Relaxed surfaces of Ga (Cmce)

Miller indices refer to the conventional cell with roughly a = 4.5 Å, b = 7.7 Å, c = 4.5 Å. A slab's termination, or an adsorbate's site, needn't be the most stable one. Unless it was free, the lattice is the bulk crystal's, which may come from another functional.

A (100) slab (Ga28), relaxed in r2SCAN:
28
Lattice="4.5288 0 0 0 7.597 0 0 0 27.328" pbc="T T F"
Ga 0.222 1.264 6.996
Ga 2.486 2.534 6.996
Ga 2.042 5.063 6.996
Ga 4.307 6.333 6.996
Ga 1.785 1.149 9.243
Ga 4.049 2.649 9.243
Ga 0.479 4.948 9.243
Ga 2.744 6.448 9.243
Ga 0.344 1.187 11.46
Ga 2.609 2.612 11.46
Ga 1.92 4.985 11.46
Ga 4.185 6.41 11.46
Ga 1.853 1.168 13.664
Ga 4.118 2.63 13.664
Ga 0.411 4.967 13.664
Ga 2.676 6.429 13.664
Ga 0.344 1.187 15.868
Ga 2.609 2.612 15.868
Ga 1.92 4.985 15.868
Ga 4.185 6.41 15.868
Ga 1.785 1.149 18.085
Ga 4.049 2.649 18.085
Ga 0.479 4.948 18.085
Ga 2.744 6.448 18.085
Ga 0.222 1.264 20.332
Ga 2.486 2.534 20.332
Ga 2.042 5.063 20.332
Ga 4.307 6.333 20.332

A (110) slab (Ga32), relaxed in r2SCAN:
32
Lattice="4.5288 0 0 0 8.8108 0 0 0 28.1323" pbc="T T F"
Ga 1.989 1.794 7.007
Ga 1.945 4.372 7.041
Ga 4.268 0.932 7.686
Ga 4.204 5.36 7.656
Ga 0.349 7.501 8.784
Ga 0.423 3.102 8.966
Ga 2.567 8.795 9.472
Ga 2.683 4.35 9.686
Ga 1.844 6.453 10.727
Ga 1.928 1.969 10.86
Ga 4.122 7.704 11.473
Ga 4.199 3.296 11.569
Ga 0.371 0.923 12.714
Ga 0.358 5.393 12.735
Ga 2.629 6.688 13.398
Ga 2.635 2.229 13.492
Ga 1.879 4.326 14.596
Ga 1.886 8.678 14.689
Ga 4.158 1.162 15.353
Ga 4.144 5.633 15.373
Ga 0.316 3.26 16.519
Ga 0.393 7.662 16.615
Ga 2.587 4.586 17.227
Ga 2.671 0.103 17.361
Ga 1.831 2.204 18.403
Ga 1.949 6.571 18.614
Ga 4.091 3.451 19.121
Ga 4.166 7.865 19.305
Ga 0.311 1.195 20.433
Ga 0.249 5.622 20.4
Ga 2.57 2.183 21.048
Ga 2.529 4.762 21.08

A (001) slab (Ga12), relaxed in r2SCAN:
12
Lattice="4.4054 0 0 -2.145 3.8479 0 0 0 26.0299" pbc="T T F"
Ga 2.019 1.402 7.267
Ga -0.134 2.666 7.412
Ga 3.523 0.519 9.285
Ga -0.981 3.164 9.938
Ga 2.196 1.298 11.515
Ga 0.163 2.492 12.253
Ga 3.438 0.568 13.777
Ga -1.079 3.222 14.515
Ga 2.294 1.24 16.092
Ga 0.247 2.443 16.745
Ga 3.142 0.742 18.618
Ga -1.256 3.326 18.763

A (131) slab (Ga28), relaxed in r2SCAN:
28
Lattice="6.3181 0 0 1.6702 6.1348 0 0 0 26.2885" pbc="T T F"
Ga 5.043 2.843 6.771
Ga 2.575 2.549 7.115
Ga 7.097 4.32 7.155
Ga 6.199 0.573 7.362
Ga 1.895 0.708 8.94
Ga 4.335 1.662 9.063
Ga 3.184 4.235 9.164
Ga 5.727 5.143 9.2
Ga 1.342 4.204 10.891
Ga 5.162 3.216 11.052
Ga 1.089 1.552 11.189
Ga 4.911 0.54 11.418
Ga 2.929 0.624 12.925
Ga 2.123 5.73 13.057
Ga 4.289 4.08 13.232
Ga 1.813 3.051 13.364
Ga 6.149 3.135 14.871
Ga 3.653 2.124 15.1
Ga 5.898 0.46 15.236
Ga 5.07 5.607 15.398
Ga 7.003 4.668 17.089
Ga 3.228 5.575 17.124
Ga 6.725 2.013 17.226
Ga 2.847 2.968 17.349
Ga 4.861 3.102 18.926
Ga 5.633 5.49 19.134
Ga 2.167 1.126 19.174
Ga 6.017 0.832 19.517

A (100) slab (Ga16), relaxed in r2SCAN:
16
Lattice="4.5288 0 0 0 7.597 0 0 0 20.634" pbc="T T F"
Ga 0.233 1.266 6.922
Ga 2.497 2.533 6.922
Ga 2.031 5.064 6.922
Ga 4.296 6.331 6.922
Ga 1.81 1.16 9.184
Ga 4.074 2.638 9.184
Ga 0.455 4.959 9.184
Ga 2.719 6.437 9.184
Ga 0.455 1.16 11.45
Ga 2.719 2.638 11.45
Ga 1.81 4.959 11.45
Ga 4.074 6.437 11.45
Ga 2.031 1.266 13.712
Ga 4.296 2.533 13.712
Ga 0.233 5.064 13.712
Ga 2.497 6.331 13.712

A (100) slab with N added as an adsorbate (Ga32N), relaxed in r2SCAN with the first 16 atoms held:
33
Lattice="4.5288 7.597 0 -4.5288 7.597 0 0 0 20.634" pbc="T T F"
Ga 0.233 1.266 5.672
Ga -2.497 5.064 5.672
Ga 2.031 5.064 5.672
Ga -0.233 6.331 5.672
Ga 0.233 8.863 5.672
Ga -2.031 10.13 5.672
Ga 2.497 10.13 5.672
Ga -0.233 13.928 5.672
Ga -0.455 2.638 7.934
Ga 0.455 4.959 7.934
Ga -1.81 6.437 7.934
Ga 2.719 6.437 7.934
Ga -2.719 8.757 7.934
Ga 1.81 8.757 7.934
Ga -0.455 10.235 7.934
Ga 0.455 12.556 7.934
Ga -0.346 6.499 10.011
Ga 1.85 4.792 10.122
Ga 0.374 1.213 10.224
Ga -2.644 5.041 10.17
Ga -1.801 10.035 10.234
Ga -0.308 13.979 10.19
Ga 0.526 8.849 10.298
Ga 2.743 10.33 10.261
Ga 2.249 7.113 11.835
Ga -0.917 12.199 12.125
N 1.761 5.305 12.154
Ga -1.894 6.42 12.209
Ga -0.333 2.411 12.621
Ga -0.02 4.845 12.634
Ga -2.753 8.709 12.55
Ga 1.832 9.344 12.689
Ga -0.552 9.861 12.741

A (100) slab with N added as an adsorbate (Ga32N), relaxed in r2SCAN with the first 16 atoms held:
33
Lattice="4.5288 7.597 0 -4.5288 7.597 0 0 0 20.634" pbc="T T F"
Ga 0.233 1.266 5.672
Ga -2.497 5.064 5.672
Ga 2.031 5.064 5.672
Ga -0.233 6.331 5.672
Ga 0.233 8.863 5.672
Ga -2.031 10.13 5.672
Ga 2.497 10.13 5.672
Ga -0.233 13.928 5.672
Ga -0.455 2.638 7.934
Ga 0.455 4.959 7.934
Ga -1.81 6.437 7.934
Ga 2.719 6.437 7.934
Ga -2.719 8.757 7.934
Ga 1.81 8.757 7.934
Ga -0.455 10.235 7.934
Ga 0.455 12.556 7.934
Ga 2.611 10.118 10.128
Ga -1.846 10.325 10.086
Ga -2.666 4.944 10.193
Ga 1.904 5.111 10.213
Ga -0.397 6.366 10.241
Ga 0.305 8.79 10.227
Ga -0.306 14.103 10.181
Ga 0.452 1.286 10.289
Ga -1.786 5.99 12.534
Ga 2.717 6.442 12.453
Ga 1.588 8.649 12.527
Ga -2.736 9.76 12.534
Ga -0.296 10.276 12.494
Ga 0.347 12.745 12.512
Ga -1.083 2.614 12.646
Ga 0.641 5.142 12.857
N 0.487 3.315 13.289

A (100) slab with N added as an adsorbate (Ga32N), relaxed in r2SCAN with the first 16 atoms held:
33
Lattice="4.5288 7.597 0 -4.5288 7.597 0 0 0 20.634" pbc="T T F"
Ga 0.233 1.266 5.672
Ga -2.497 5.064 5.672
Ga 2.031 5.064 5.672
Ga -0.233 6.331 5.672
Ga 0.233 8.863 5.672
Ga -2.031 10.13 5.672
Ga 2.497 10.13 5.672
Ga -0.233 13.928 5.672
Ga -0.455 2.638 7.934
Ga 0.455 4.959 7.934
Ga -1.81 6.437 7.934
Ga 2.719 6.437 7.934
Ga -2.719 8.757 7.934
Ga 1.81 8.757 7.934
Ga -0.455 10.235 7.934
Ga 0.455 12.556 7.934
Ga 0.264 1.011 10.076
Ga 0.345 8.799 10.118
Ga 2.587 10.182 10.144
Ga -2.636 4.967 10.232
Ga 1.805 5.197 10.222
Ga -0.378 13.859 10.224
Ga -0.481 6.448 10.288
Ga -1.792 10.503 10.271
N -3.025 9.394 11.341
Ga 0.118 2.765 12.313
Ga -1.614 8.502 12.321
Ga 0.378 10.152 12.421
Ga 2.552 8.882 12.462
Ga 0.444 12.668 12.549
Ga 0.563 5.23 12.608
Ga 2.806 6.372 12.582
Ga -1.769 6.043 12.666

A (100) slab with O added as an adsorbate (Ga32O), relaxed in r2SCAN with the first 16 atoms held:
33
Lattice="4.5288 7.597 0 -4.5288 7.597 0 0 0 20.634" pbc="T T F"
Ga 0.233 1.266 5.672
Ga -2.497 5.064 5.672
Ga 2.031 5.064 5.672
Ga -0.233 6.331 5.672
Ga 0.233 8.863 5.672
Ga -2.031 10.13 5.672
Ga 2.497 10.13 5.672
Ga -0.233 13.928 5.672
Ga -0.455 2.638 7.934
Ga 0.455 4.959 7.934
Ga -1.81 6.437 7.934
Ga 2.719 6.437 7.934
Ga -2.719 8.757 7.934
Ga 1.81 8.757 7.934
Ga -0.455 10.235 7.934
Ga 0.455 12.556 7.934
Ga -0.417 6.395 10.143
Ga -0.406 14.019 10.148
Ga 0.414 1.182 10.19
Ga 1.858 4.977 10.196
Ga 0.426 8.754 10.226
Ga -1.833 10.221 10.2
Ga 2.681 10.248 10.204
Ga -2.666 5.014 10.285
Ga -0.324 2.42 12.44
Ga 2.577 6.408 12.387
Ga 0.176 12.632 12.42
Ga -2.554 8.936 12.464
Ga 1.936 8.852 12.511
Ga -0.271 10.121 12.506
Ga 0.466 4.834 12.646
Ga -2.154 6.454 12.664
O -0.749 5.796 13.571

A (100) slab with O added as an adsorbate (Ga32O), relaxed in r2SCAN with the first 16 atoms held:
33
Lattice="4.5288 7.597 0 -4.5288 7.597 0 0 0 20.634" pbc="T T F"
Ga 0.233 1.266 5.672
Ga -2.497 5.064 5.672
Ga 2.031 5.064 5.672
Ga -0.233 6.331 5.672
Ga 0.233 8.863 5.672
Ga -2.031 10.13 5.672
Ga 2.497 10.13 5.672
Ga -0.233 13.928 5.672
Ga -0.455 2.638 7.934
Ga 0.455 4.959 7.934
Ga -1.81 6.437 7.934
Ga 2.719 6.437 7.934
Ga -2.719 8.757 7.934
Ga 1.81 8.757 7.934
Ga -0.455 10.235 7.934
Ga 0.455 12.556 7.934
Ga 0.549 1.804 10.128
Ga 0.374 8.573 10.19
Ga 2.584 10.108 10.244
Ga -0.467 13.706 10.219
Ga -2.729 4.824 10.274
Ga 1.722 4.941 10.281
Ga -0.535 6.266 10.296
Ga -1.596 10.338 10.31
O -4.079 7.638 10.784
Ga 0.289 10.169 12.308
Ga -0.27 2.604 12.549
Ga -3.325 8.067 12.517
Ga 2.216 8.65 12.546
Ga -1.872 5.983 12.637
Ga 2.557 6.202 12.616
Ga 0.244 12.619 12.614
Ga 0.386 4.995 12.718

A (100) slab (Ga32), relaxed in r2SCAN with the first 16 atoms held:
32
Lattice="4.5288 7.597 0 -4.5288 7.597 0 0 0 20.634" pbc="T T F"
Ga 0.233 1.266 5.672
Ga -2.497 5.064 5.672
Ga 2.031 5.064 5.672
Ga -0.233 6.331 5.672
Ga 0.233 8.863 5.672
Ga -2.031 10.13 5.672
Ga 2.497 10.13 5.672
Ga -0.233 13.928 5.672
Ga -0.455 2.638 7.934
Ga 0.455 4.959 7.934
Ga -1.81 6.437 7.934
Ga 2.719 6.437 7.934
Ga -2.719 8.757 7.934
Ga 1.81 8.757 7.934
Ga -0.455 10.235 7.934
Ga 0.455 12.556 7.934
Ga 0.449 1.173 10.206
Ga -2.706 4.954 10.194
Ga 1.834 4.976 10.198
Ga -0.439 6.422 10.197
Ga 0.437 8.76 10.2
Ga -1.819 10.235 10.204
Ga 2.703 10.213 10.201
Ga -0.434 14.032 10.199
Ga -0.247 2.524 12.481
Ga 0.261 5.068 12.47
Ga -2.012 6.31 12.464
Ga 2.52 6.325 12.476
Ga -2.504 8.861 12.472
Ga 2.021 8.861 12.473
Ga -0.239 10.116 12.473
Ga 0.247 12.66 12.468
